Relaxed structures: P3221 SiO2(10-11) on Pmc21 ScAlN2(010) [wurtzite (10-10)]

2 cells of SiO2(10-11) on 4 of ScAlN2(010), with [1-210] along [001]; the film is strained by +1.2% and −2.9% in the plane and +0.1% along its normal. The learned potential PET-MAD placed the film on the substrate, for up to three pairs of terminations. DFT then relaxed up to 6 Å on each side of the interface, with the rest of the substrate held and the rest of the film rigid, and the same atoms of each slab alone.

The interface (32 Al, 64 N, 72 O, 32 Sc and 36 Si atoms), relaxed in r2SCAN+rVV10:
236
Lattice="0 4.9339 0 -13.2869 0 0 0 0 56" pbc="T T F"
N -9.972 2.862 7.237
N -6.65 2.862 7.237
N -3.328 2.862 7.237
N -0.006 2.862 7.237
Sc -9.971 4.903 7.212
Sc -6.649 4.903 7.212
Sc -3.328 4.903 7.212
Sc -0.006 4.903 7.212
Al -11.633 2.433 8.074
Al -8.311 2.433 8.074
Al -4.989 2.433 8.074
Al -1.668 2.433 8.074
N -11.633 0.511 8.219
N -8.311 0.511 8.219
N -4.989 0.511 8.219
N -1.667 0.511 8.219
N -11.631 2.97 9.889
N -8.31 2.97 9.889
N -4.988 2.97 9.889
N -1.666 2.97 9.889
Al -11.631 4.844 10.008
Al -8.309 4.844 10.008
Al -4.988 4.844 10.008
Al -1.666 4.844 10.008
N -9.97 0.309 10.914
N -6.648 0.309 10.914
N -3.326 0.309 10.914
N -0.005 0.309 10.914
Sc -9.969 2.473 10.961
Sc -6.647 2.473 10.961
Sc -3.325 2.473 10.961
Sc -0.004 2.473 10.961
Sc -9.965 0.003 13.03
Sc -6.644 0.003 13.03
Sc -3.322 0.003 13.03
Sc 0 0.003 13.03
N -9.965 2.775 13.078
N -6.644 2.775 13.078
N -3.322 2.775 13.078
N 0 2.775 13.078
Al -11.626 2.375 14.005
Al -8.304 2.375 14.005
Al -4.983 2.375 14.005
Al -1.661 2.375 14.005
N -11.626 0.497 14.124
N -8.304 0.497 14.124
N -4.983 0.497 14.124
N -1.661 0.497 14.124
N -11.626 2.964 15.776
N -8.304 2.964 15.776
N -4.983 2.964 15.776
N -1.661 2.964 15.776
Al -11.626 4.842 15.895
Al -8.304 4.842 15.895
Al -4.983 4.842 15.895
Al -1.661 4.842 15.895
N -9.965 0.308 16.822
N -6.644 0.308 16.822
N -3.322 0.308 16.822
N 0 0.308 16.822
Sc -9.965 2.47 16.87
Sc -6.644 2.47 16.87
Sc -3.322 2.47 16.87
Sc 0 2.47 16.87
Sc -9.965 0.003 18.946
Sc -6.644 0.003 18.946
Sc -3.322 0.003 18.946
Sc 0 0.003 18.946
N -9.965 2.775 18.993
N -6.644 2.775 18.993
N -3.322 2.775 18.993
N 0 2.775 18.993
Al -11.626 2.375 19.921
Al -8.304 2.375 19.921
Al -4.983 2.375 19.921
Al -1.661 2.375 19.921
N -11.626 0.497 20.04
N -8.304 0.497 20.04
N -4.983 0.497 20.04
N -1.661 0.497 20.04
N -11.626 2.964 21.692
N -8.304 2.964 21.692
N -4.983 2.964 21.692
N -1.661 2.964 21.692
Al -11.626 4.842 21.811
Al -8.304 4.842 21.811
Al -4.983 4.842 21.811
Al -1.661 4.842 21.811
N -9.965 0.308 22.738
N -6.644 0.308 22.738
N -3.322 0.308 22.738
N 0 0.308 22.738
Sc -9.965 2.47 22.786
Sc -6.644 2.47 22.786
Sc -3.322 2.47 22.786
Sc 0 2.47 22.786
Sc -6.642 0.023 24.846
Sc -13.277 4.899 24.834
Sc -9.964 0.02 24.869
Sc -3.331 0.001 24.86
N -13.268 2.745 24.889
N -9.976 2.791 24.914
N -6.64 2.812 24.889
N -3.339 2.772 24.907
Al -1.654 2.322 25.756
Al -8.291 2.425 25.822
N -1.633 0.438 25.929
N -5 0.532 25.934
N -8.28 0.553 25.929
Al -11.619 2.353 25.87
Al -5.019 2.411 25.872
N -11.655 0.466 25.95
N -1.647 2.855 27.508
N -8.27 3.084 27.566
Al -8.398 0.047 27.711
N -11.644 2.91 27.667
N -5.071 3.032 27.668
Al -1.73 4.722 27.692
Al -11.548 4.791 27.706
Al -4.908 4.911 27.7
N -3.294 0.332 28.501
N -9.997 0.535 28.46
Sc -3.272 2.346 28.679
Sc -0.104 2.337 28.669
N -6.522 0.586 28.759
Sc -9.916 2.561 28.805
Sc -6.734 2.882 28.817
N -0.012 4.903 28.79
O -1.746 2.299 30.09
O -8.684 3.756 30.154
Si -6.248 0.581 30.447
Si -12.978 4.67 30.459
O -5.763 3.982 30.741
O -11.691 3.553 30.76
O -12.621 1.236 30.937
Si -8.973 0.069 31.127
O -10.069 1.365 31.107
O -7.604 0.962 31.238
O -5.192 1.642 31.208
Si -1.881 2.936 31.536
O -0.807 4.155 31.532
Si -11.43 2.106 31.565
O -3.396 3.48 31.787
Si -4.963 3.137 31.881
O -9.178 4.298 32.574
O -1.611 1.847 32.706
O -11.623 2.079 33.149
O -5.486 3.731 33.326
O -3.927 0.91 33.716
Si -2.337 1.11 33.939
Si -9.082 3.751 34.06
O -8.464 2.242 34.163
O -1.743 4.568 34.171
Si -5.039 4.892 34.425
Si -11.61 2.7 34.639
O -10.586 3.915 34.612
O -6.16 1.045 34.898
O -13.035 3.233 35.071
O -8.225 4.641 35.061
Si -7.755 1.224 35.215
O -2.105 2.089 35.211
Si -1.305 3.49 35.289
O -11.038 1.67 35.727
O -4.394 4.137 35.727
O -8.183 1.661 36.729
O -1.539 4.128 36.729
Si -11.447 1.137 37.194
Si -4.803 3.604 37.194
O -13.056 1.085 37.276
O -6.412 3.551 37.276
O -4.204 2.13 37.431
O -10.847 4.597 37.431
Si -0.911 0.134 37.887
Si -7.554 2.601 37.887
O -10.914 2.129 38.351
O -4.27 4.596 38.351
O -2.056 1.085 38.492
O -8.699 3.552 38.492
Si -3.665 1.135 38.583
Si -10.308 3.602 38.583
O -6.924 1.67 39.051
O -0.281 4.137 39.051
O -4.069 1.661 40.054
O -10.712 4.128 40.054
Si -7.333 1.137 40.518
Si -0.689 3.604 40.518
O -8.942 1.085 40.6
O -2.298 3.551 40.6
O -0.09 2.13 40.755
O -6.733 4.597 40.755
Si -10.084 0.134 41.211
Si -3.441 2.601 41.211
O -6.8 2.129 41.675
O -0.156 4.596 41.675
O -11.229 1.085 41.817
O -4.585 3.552 41.817
Si -12.838 1.135 41.907
Si -6.194 3.602 41.907
O -2.81 1.67 42.376
O -9.454 4.137 42.376
O -13.242 1.661 43.378
O -6.598 4.128 43.378
Si -3.219 1.137 43.843
Si -9.862 3.604 43.843
O -4.828 1.085 43.925
O -11.471 3.551 43.925
O -9.154 2.171 44.032
O -2.51 4.638 44.032
Si -5.919 0.048 44.564
Si -12.563 2.515 44.564
O -2.688 2.19 44.969
O -9.332 4.657 44.969
Si -8.68 1.178 45.207
Si -2.036 3.645 45.207
O -7.076 0.958 45.257
O -0.432 3.425 45.257
O -11.832 1.451 45.559
O -5.189 3.918 45.559
O -9.137 1.965 46.605
O -2.494 4.432 46.605
Si -11.93 0.666 47.006
O -4.448 1.712 47.021
Si -5.287 3.133 47.006
O -11.091 4.179 47.021
O -0.185 0.507 47.34
O -6.828 2.974 47.34
Si -3.651 0.43 47.601
Si -10.295 2.897 47.601
O -11.276 1.714 48.046
O -4.633 4.181 48.046
Si -7.938 2.132 48.158
Si -1.295 4.598 48.158
O -2.481 0.709 48.655
O -9.125 3.176 48.655
O -7.58 0.795 48.787
O -0.937 3.262 48.787

The strained slab of P3221 SiO2(10-11) alone (72 O and 36 Si atoms), relaxed in r2SCAN+rVV10:
108
Lattice="0 4.9339 0 -13.2869 0 0 0 0 32" pbc="T T F"
O -7.65 0.89 6.691
O -0.947 3.411 6.69
O -12.405 0.612 7.343
O -5.806 3.022 7.348
O -5.063 0.568 7.487
Si -6.354 1.523 7.535
O -11.705 3.102 7.595
Si -12.989 4.071 7.583
O -3.302 3.751 8.042
Si -8.466 0.651 8.126
O -9.914 1.336 8.115
Si -1.819 3.164 8.081
Si -11.496 1.631 8.224
Si -4.875 4.059 8.188
O -1.921 1.679 8.728
O -8.65 4.123 8.804
O -7.197 1.349 8.931
O -0.64 3.968 8.939
O -5.348 4.075 9.749
O -11.993 1.586 9.77
Si -2.281 1.522 10.318
Si -9.036 3.756 10.349
O -3.813 1.066 10.449
O -10.639 3.659 10.465
O -8.387 2.381 10.789
Si -4.97 0.104 11.02
Si -11.678 2.563 11.039
O -2.191 2.987 10.987
O -1.269 0.536 11.069
O -8.536 4.833 11.413
O -6.183 1.022 11.574
O -12.942 3.376 11.599
Si -7.776 1.259 11.746
Si -1.14 3.983 11.688
O -11.03 1.697 12.249
O -4.387 4.164 12.249
O -8.175 1.687 13.252
O -1.532 4.154 13.252
Si -11.439 1.164 13.716
Si -4.795 3.631 13.716
O -13.048 1.111 13.798
O -6.404 3.578 13.798
O -4.196 2.157 13.953
O -10.839 4.624 13.953
Si -0.903 0.16 14.409
Si -7.547 2.627 14.409
O -10.906 2.156 14.873
O -4.262 4.623 14.873
O -2.048 1.112 15.014
O -8.691 3.579 15.014
Si -3.657 1.162 15.105
Si -10.301 3.629 15.105
O -6.916 1.697 15.573
O -0.273 4.164 15.573
O -4.061 1.687 16.576
O -10.705 4.154 16.576
Si -7.325 1.164 17.041
Si -0.681 3.631 17.041
O -8.934 1.111 17.122
O -2.291 3.578 17.122
O -0.082 2.157 17.277
O -6.726 4.624 17.277
Si -10.076 0.16 17.733
Si -3.433 2.627 17.733
O -6.792 2.156 18.198
O -0.149 4.623 18.198
O -11.221 1.112 18.339
O -4.578 3.579 18.339
Si -12.83 1.162 18.429
Si -6.187 3.629 18.429
O -2.803 1.697 18.898
O -9.446 4.164 18.898
O -13.234 1.687 19.9
O -6.591 4.154 19.9
O -4.82 1.111 20.447
Si -3.211 1.164 20.365
O -11.464 3.578 20.447
Si -9.855 3.631 20.365
O -9.146 2.197 20.554
O -2.502 4.664 20.554
Si -5.912 0.075 21.086
Si -12.555 2.542 21.086
O -2.681 2.217 21.492
O -9.324 4.684 21.492
Si -8.672 1.204 21.73
Si -2.029 3.671 21.73
O -7.068 0.984 21.779
O -0.424 3.451 21.779
O -11.825 1.477 22.081
O -5.181 3.944 22.081
O -9.129 1.991 23.127
O -2.486 4.458 23.127
Si -11.922 0.693 23.528
O -4.44 1.738 23.543
Si -5.279 3.16 23.528
O -11.084 4.205 23.543
O -0.177 0.533 23.863
O -6.821 3 23.863
Si -3.643 0.457 24.123
Si -10.287 2.923 24.123
O -11.268 1.741 24.568
O -4.625 4.208 24.568
Si -7.931 2.158 24.68
Si -1.287 4.625 24.68
O -2.473 0.736 25.177
O -9.117 3.203 25.177
O -7.572 0.821 25.309
O -0.929 3.288 25.309

The interface (32 Al, 64 N, 72 O, 32 Sc and 36 Si atoms), relaxed in r2SCAN+rVV10:
236
Lattice="0 4.9339 0 -13.2869 0 0 0 0 57.6" pbc="T T F"
N -9.972 2.862 7.108
N -6.65 2.862 7.108
N -3.328 2.862 7.108
N -0.006 2.862 7.108
Sc -9.971 4.903 7.083
Sc -6.649 4.903 7.083
Sc -3.328 4.903 7.083
Sc -0.006 4.903 7.083
Al -11.633 2.433 7.945
Al -8.311 2.433 7.945
Al -4.989 2.433 7.945
Al -1.668 2.433 7.945
N -11.633 0.511 8.09
N -8.311 0.511 8.09
N -4.989 0.511 8.09
N -1.667 0.511 8.09
N -11.631 2.97 9.759
N -8.31 2.97 9.759
N -4.988 2.97 9.759
N -1.666 2.97 9.759
Al -11.631 4.844 9.879
Al -8.309 4.844 9.879
Al -4.988 4.844 9.879
Al -1.666 4.844 9.879
N -9.97 0.309 10.785
N -6.648 0.309 10.785
N -3.326 0.309 10.785
N -0.005 0.309 10.785
Sc -9.969 2.473 10.832
Sc -6.647 2.473 10.832
Sc -3.325 2.473 10.832
Sc -0.004 2.473 10.832
Sc -9.965 0.003 12.901
Sc -6.644 0.003 12.901
Sc -3.322 0.003 12.901
Sc 0 0.003 12.901
N -9.965 2.775 12.949
N -6.644 2.775 12.949
N -3.322 2.775 12.949
N 0 2.775 12.949
Al -11.626 2.375 13.876
Al -8.304 2.375 13.876
Al -4.983 2.375 13.876
Al -1.661 2.375 13.876
N -11.626 0.497 13.995
N -8.304 0.497 13.995
N -4.983 0.497 13.995
N -1.661 0.497 13.995
N -11.626 2.964 15.647
N -8.304 2.964 15.647
N -4.983 2.964 15.647
N -1.661 2.964 15.647
Al -11.626 4.842 15.766
Al -8.304 4.842 15.766
Al -4.983 4.842 15.766
Al -1.661 4.842 15.766
N -9.965 0.308 16.693
N -6.644 0.308 16.693
N -3.322 0.308 16.693
N 0 0.308 16.693
Sc -9.965 2.47 16.741
Sc -6.644 2.47 16.741
Sc -3.322 2.47 16.741
Sc 0 2.47 16.741
Sc -9.965 0.003 18.816
Sc -6.644 0.003 18.816
Sc -3.322 0.003 18.816
Sc 0 0.003 18.816
N -9.965 2.775 18.864
N -6.644 2.775 18.864
N -3.322 2.775 18.864
N 0 2.775 18.864
Al -11.626 2.375 19.791
Al -8.304 2.375 19.791
Al -4.983 2.375 19.791
Al -1.661 2.375 19.791
N -11.626 0.497 19.91
N -8.304 0.497 19.91
N -4.983 0.497 19.91
N -1.661 0.497 19.91
N -11.626 2.964 21.563
N -8.304 2.964 21.563
N -4.983 2.964 21.563
N -1.661 2.964 21.563
Al -11.626 4.842 21.682
Al -8.304 4.842 21.682
Al -4.983 4.842 21.682
Al -1.661 4.842 21.682
N -9.965 0.308 22.609
N -6.644 0.308 22.609
N -3.322 0.308 22.609
N 0 0.308 22.609
Sc -9.965 2.47 22.657
Sc -6.644 2.47 22.657
Sc -3.322 2.47 22.657
Sc 0 2.47 22.657
Sc -13.279 0.01 24.721
Sc -9.993 0.002 24.726
Sc -6.638 0.002 24.719
Sc -3.325 0.011 24.718
N -13.262 2.79 24.763
N -10.002 2.777 24.777
N -6.641 2.777 24.775
N -3.328 2.788 24.765
Al -8.328 2.373 25.666
Al -4.978 2.394 25.735
Al -1.642 2.399 25.656
N -11.642 0.508 25.826
N -8.314 0.492 25.752
N -4.978 0.511 25.791
N -1.657 0.525 25.762
Al -11.645 2.395 25.78
N -8.354 2.945 27.42
N -1.611 3.017 27.388
N -4.966 2.978 27.526
Al -8.319 4.836 27.544
N -11.66 2.971 27.588
Al -11.644 4.881 27.629
Al -4.964 4.875 27.59
Al -1.656 4.926 27.568
N -9.96 0.384 28.321
N -6.647 0.355 28.312
N -3.312 0.451 28.37
N -0.016 0.503 28.384
Sc -6.745 2.43 28.532
Sc -3.224 2.539 28.527
Sc -9.925 2.398 28.653
Sc -0.084 2.615 28.711
O -1.876 3.267 30.037
O -8.066 2.222 30.13
O -10.479 2.216 31.061
Si -2.178 4.124 31.318
Si -8.91 2.451 31.435
O -3.89 4.214 31.48
O -1.728 0.719 31.581
Si -11.893 2.998 31.62
O -8.764 4.023 31.806
Si -4.853 0.214 32.262
O -6.355 4.784 32.396
O -12.765 1.814 32.481
O -1.761 3.233 32.607
O -8.419 1.528 32.722
Si -1.077 1.759 32.654
Si -7.965 4.922 32.819
O -11.211 3.814 32.95
O -4.328 1.424 33.136
O -1.511 1.294 34.153
O -8.061 4.239 34.277
Si -11.449 4.264 34.459
Si -4.757 2.024 34.62
O -6.356 2.156 34.576
O -13.032 4.383 34.729
O -10.703 0.725 34.828
O -4.129 3.501 34.793
Si -7.53 3.064 35.248
Si -0.827 0.443 35.323
O -10.94 3.226 35.592
O -4.253 0.99 35.747
O -8.643 2.05 35.794
Si -10.255 1.824 35.911
Si -3.588 4.464 36.005
O -1.995 4.492 36.001
O -0.182 1.409 36.453
O -6.826 3.876 36.453
O -10.614 1.419 37.455
O -3.971 3.886 37.455
Si -0.591 1.942 37.92
Si -7.234 4.409 37.92
O -2.2 1.995 38.002
O -8.843 4.462 38.002
O -6.635 0.95 38.156
O -13.279 3.417 38.156
Si -9.986 0.479 38.613
Si -3.342 2.946 38.613
O -0.058 0.951 39.077
O -6.702 3.418 39.077
O -4.487 1.994 39.218
O -11.131 4.461 39.218
Si -6.096 1.944 39.308
Si -12.74 4.412 39.308
O -9.355 1.409 39.777
O -2.712 3.876 39.777
O -6.5 1.419 40.779
O -13.144 3.886 40.779
Si -9.764 1.942 41.244
Si -3.121 4.409 41.244
O -11.373 1.995 41.326
O -4.73 4.462 41.326
O -2.521 0.95 41.481
O -9.165 3.417 41.481
Si -5.872 0.479 41.937
Si -12.515 2.946 41.937
O -9.231 0.951 42.401
O -2.588 3.418 42.401
O -0.373 1.994 42.542
O -7.017 4.461 42.542
Si -1.982 1.944 42.633
Si -8.626 4.412 42.633
O -5.242 1.409 43.101
O -11.885 3.876 43.101
O -2.386 1.419 44.103
O -9.03 3.886 44.103
Si -5.65 1.942 44.568
Si -12.294 4.409 44.568
O -7.259 1.995 44.65
O -0.616 4.462 44.65
O -11.684 0.951 44.813
O -5.04 3.418 44.813
Si -1.737 0.506 45.265
Si -8.38 2.973 45.265
O -5.093 0.976 45.769
O -11.736 3.443 45.769
Si -11.125 1.955 45.933
O -9.53 2.024 45.886
Si -4.481 4.422 45.933
O -2.886 4.491 45.886
O -1.118 1.491 46.367
O -7.761 3.958 46.367
O -11.527 1.369 47.419
O -4.883 3.835 47.419
O -7.463 1.082 47.912
Si -1.38 2.05 47.869
O -0.82 3.549 47.912
Si -8.024 4.517 47.869
O -3.037 2.016 48.068
O -9.681 4.483 48.068
Si -11.107 0.121 48.305
Si -4.463 2.588 48.305
O -0.776 1.042 48.93
O -7.42 3.509 48.93
Si -7.199 1.938 49.335
O -5.452 1.925 49.296
O -12.095 4.392 49.296
Si -0.556 4.405 49.335
O -7.919 1.331 50.533
O -1.276 3.798 50.533

The strained slab of P3221 SiO2(10-11) alone (72 O and 36 Si atoms), relaxed in r2SCAN+rVV10:
108
Lattice="0 4.9339 0 -13.2869 0 0 0 0 34.56" pbc="T T F"
O -7.746 1.323 7.357
O -1.185 3.29 8.082
O -10.379 1.977 8.317
Si -8.641 2.002 8.394
O -3.798 4.385 8.443
O -1.79 0.989 8.718
O -8.499 3.598 8.732
Si -2.122 4.375 8.785
Si -11.369 2.63 9.324
Si -4.83 0.189 9.352
O -12.794 2.087 9.566
Si -1.202 2.252 9.59
O -6.249 4.564 9.59
Si -7.904 4.614 9.793
O -8.499 1.17 9.855
O -4.352 1.426 10.213
O -2.048 3.589 10.221
O -10.936 3.865 10.224
O -1.359 1.481 11.12
O -8.133 3.997 11.28
O -6.362 2.037 11.699
Si -4.76 2.013 11.707
Si -11.383 4.44 11.704
O -12.971 4.462 11.754
O -10.793 1.006 11.861
O -4.224 3.519 11.89
Si -0.836 0.548 12.28
Si -7.5 2.983 12.342
O -4.214 1.014 12.837
O -10.806 3.453 12.834
Si -10.218 1.966 13.05
O -8.615 2.005 12.964
O -1.988 4.557 12.953
Si -3.577 4.471 13.056
O -0.175 1.408 13.506
O -6.819 3.874 13.506
O -10.607 1.417 14.508
O -3.963 3.884 14.508
Si -0.584 1.94 14.973
Si -7.227 4.407 14.973
O -2.193 1.993 15.055
O -8.836 4.46 15.055
O -6.628 0.948 15.21
O -13.271 3.415 15.21
Si -9.979 0.477 15.666
Si -3.335 2.944 15.666
O -0.051 0.949 16.13
O -6.694 3.416 16.13
O -4.48 1.993 16.271
O -11.123 4.46 16.271
Si -6.089 1.943 16.362
Si -12.732 4.41 16.362
O -9.348 1.408 16.83
O -2.705 3.874 16.83
O -6.493 1.417 17.833
O -13.136 3.884 17.833
Si -9.757 1.94 18.297
Si -3.113 4.407 18.297
O -11.366 1.993 18.379
O -4.722 4.46 18.379
O -2.514 0.948 18.534
O -9.158 3.415 18.534
Si -5.865 0.477 18.99
Si -12.508 2.944 18.99
O -9.224 0.949 19.454
O -2.581 3.416 19.454
O -0.366 1.993 19.596
O -7.01 4.46 19.596
Si -1.975 1.943 19.686
Si -8.619 4.41 19.686
O -5.234 1.408 20.155
O -11.878 3.874 20.155
O -2.379 1.417 21.157
O -9.023 3.884 21.157
Si -5.643 1.94 21.622
Si -12.287 4.407 21.622
O -7.252 1.993 21.704
O -0.609 4.46 21.704
O -11.677 0.949 21.866
O -5.033 3.416 21.866
Si -1.73 0.504 22.318
Si -8.373 2.971 22.318
O -5.085 0.974 22.822
O -11.729 3.441 22.822
O -9.523 2.022 22.94
O -2.879 4.489 22.94
Si -11.117 1.953 22.987
Si -4.474 4.42 22.987
O -1.111 1.489 23.421
O -7.754 3.956 23.421
O -11.52 1.367 24.473
O -4.876 3.834 24.473
Si -1.373 2.048 24.923
Si -8.017 4.515 24.923
O -7.456 1.08 24.966
O -0.812 3.547 24.966
O -3.03 2.014 25.122
O -9.674 4.481 25.122
Si -11.099 0.119 25.358
Si -4.456 2.586 25.358
O -0.769 1.04 25.984
O -7.413 3.507 25.984
O -5.444 1.923 26.35
O -12.088 4.39 26.35
Si -7.192 1.936 26.388
Si -0.549 4.403 26.388
O -7.912 1.329 27.586
O -1.269 3.796 27.586
